Relaxed structures: AlAs/In0.125Ga0.875As on AlP0.75Sb0.25(001)

Each layer is strained to the substrate's lattice, and an alloy is one quasirandom cell.

Bulk In0.125Ga0.875As, strained in its (001) plane (In0.125Ga0.875As), relaxed in r2SCAN+rVV10:
{"group": "C2", "cell": {"a": 11.278, "b": 11.278, "c": 11.534, "beta": 90.0}, "sites": [["As", "2a", 0, 0.2501, 0], ["As", "2a", 0, 0.7383, 0], ["As", "2b", 0, 0.2518, 0.5], ["As", "2b", 0, 0.7499, 0.5], ["As", "4c", 0.0012, 0.499, 0.2521], ["As", "4c", 0.0056, 0.0057, 0.2575], ["As", "4c", 0.2441, 0.2452, 0.2594], ["As", "4c", 0.2446, 0.5059, 0.9922], ["As", "4c", 0.2492, 0.4992, 0.4981], ["As", "4c", 0.25, 0.2498, 0.7498], ["Ga", "4c", 0.1231, 0.3749, 0.8727], ["Ga", "4c", 0.1233, 0.3751, 0.3772], ["Ga", "4c", 0.1246, 0.6228, 0.6226], ["Ga", "4c", 0.1248, 0.1274, 0.1279], ["Ga", "4c", 0.1251, 0.127, 0.6228], ["Ga", "4c", 0.1254, 0.6226, 0.1268], ["Ga", "4c", 0.127, 0.8748, 0.3772], ["In", "4c", 0.127, 0.8756, 0.8731]]}

A superlattice of the two layers (24 Al, 48 As, 20 Ga and 4 In atoms), relaxed in r2SCAN:
96
Lattice="7.9748 0 0 0 7.9748 0 0 0 34.3689" pbc="T T T"
Al 0.02 4.007 0.723
Al 3.97 7.949 0.726
Al 0.02 7.952 0.714
Al 3.969 4.006 0.768
As 5.993 3.99 2.138
As 5.985 7.97 2.121
As 1.983 4.009 2.181
As 1.991 7.949 2.162
Al 1.99 1.988 3.561
Al 5.985 1.989 3.55
Al 1.99 5.983 3.603
Al 5.985 5.983 3.559
As 3.991 1.992 4.974
As 7.972 1.991 4.979
As 3.999 5.981 4.992
As 7.964 5.982 4.997
Al 3.991 0.003 6.402
Al 7.971 0.003 6.403
Al 3.991 3.983 6.402
Al 7.971 3.983 6.403
As 1.992 0 7.815
As 5.983 0.002 7.82
As 1.993 3.986 7.82
As 5.982 3.985 7.825
Al 1.99 1.99 9.237
Al 5.984 1.99 9.237
Al 1.99 5.985 9.237
Al 5.984 5.984 9.238
As 3.989 1.983 10.643
As 3.988 5.993 10.648
As 7.972 1.991 10.661
As 7.973 5.984 10.666
Al 3.99 3.984 12.037
Al 3.99 0.004 12.082
Al 7.971 0.004 12.09
Al 7.97 3.984 12.08
As 1.997 0.013 13.502
As 5.977 0.004 13.519
As 2.017 3.977 13.46
As 5.955 3.985 13.478
Al 2.014 2.014 14.918
Al 5.959 2.014 14.927
Al 2.013 5.963 14.873
Al 5.957 5.964 14.915
As 0.019 5.889 16.244
As 0.003 2.092 16.286
As 3.96 5.981 16.343
As 3.982 1.994 16.385
Ga 0.025 4.012 17.781
Ga 3.967 4.007 17.794
In 0.026 7.96 17.78
Ga 3.961 7.955 17.797
As 5.987 4.083 19.161
As 5.892 7.878 19.244
As 2.08 0.003 19.343
As 1.993 3.991 19.26
Ga 2.012 2.014 20.726
In 5.973 2.014 20.704
Ga 2.008 5.967 20.722
Ga 5.967 5.961 20.71
As 7.972 5.98 22.133
As 0.088 1.994 22.214
As 3.906 2.002 22.234
As 3.99 5.965 22.154
Ga 0.015 4.003 23.591
Ga 3.975 4.001 23.592
Ga 0.014 7.958 23.593
Ga 3.974 7.956 23.595
As 5.981 -0.001 25.006
As 2.007 4.001 25.005
As 5.969 3.988 24.985
As 1.994 7.962 25.027
Ga 2.009 2.009 26.419
Ga 5.965 2.008 26.419
Ga 2.007 5.968 26.419
Ga 5.962 5.967 26.417
As 0.001 2.082 27.797
As 0.008 5.898 27.777
As 3.986 1.991 27.878
As 3.972 5.984 27.857
Ga 0.02 4.004 29.285
Ga 3.973 4.001 29.289
In 0.02 7.966 29.308
Ga 3.967 7.961 29.301
As 5.984 4.073 30.667
As 2.088 0.005 30.85
As 1.997 3.987 30.752
As 5.884 7.884 30.767
Ga 2.017 2.018 32.228
In 5.965 2.018 32.231
Ga 2.013 5.96 32.217
Ga 5.962 5.953 32.214
As 0 5.975 33.626
As 0.099 1.996 33.723
As 3.988 5.953 33.667
As 3.894 2.012 33.766
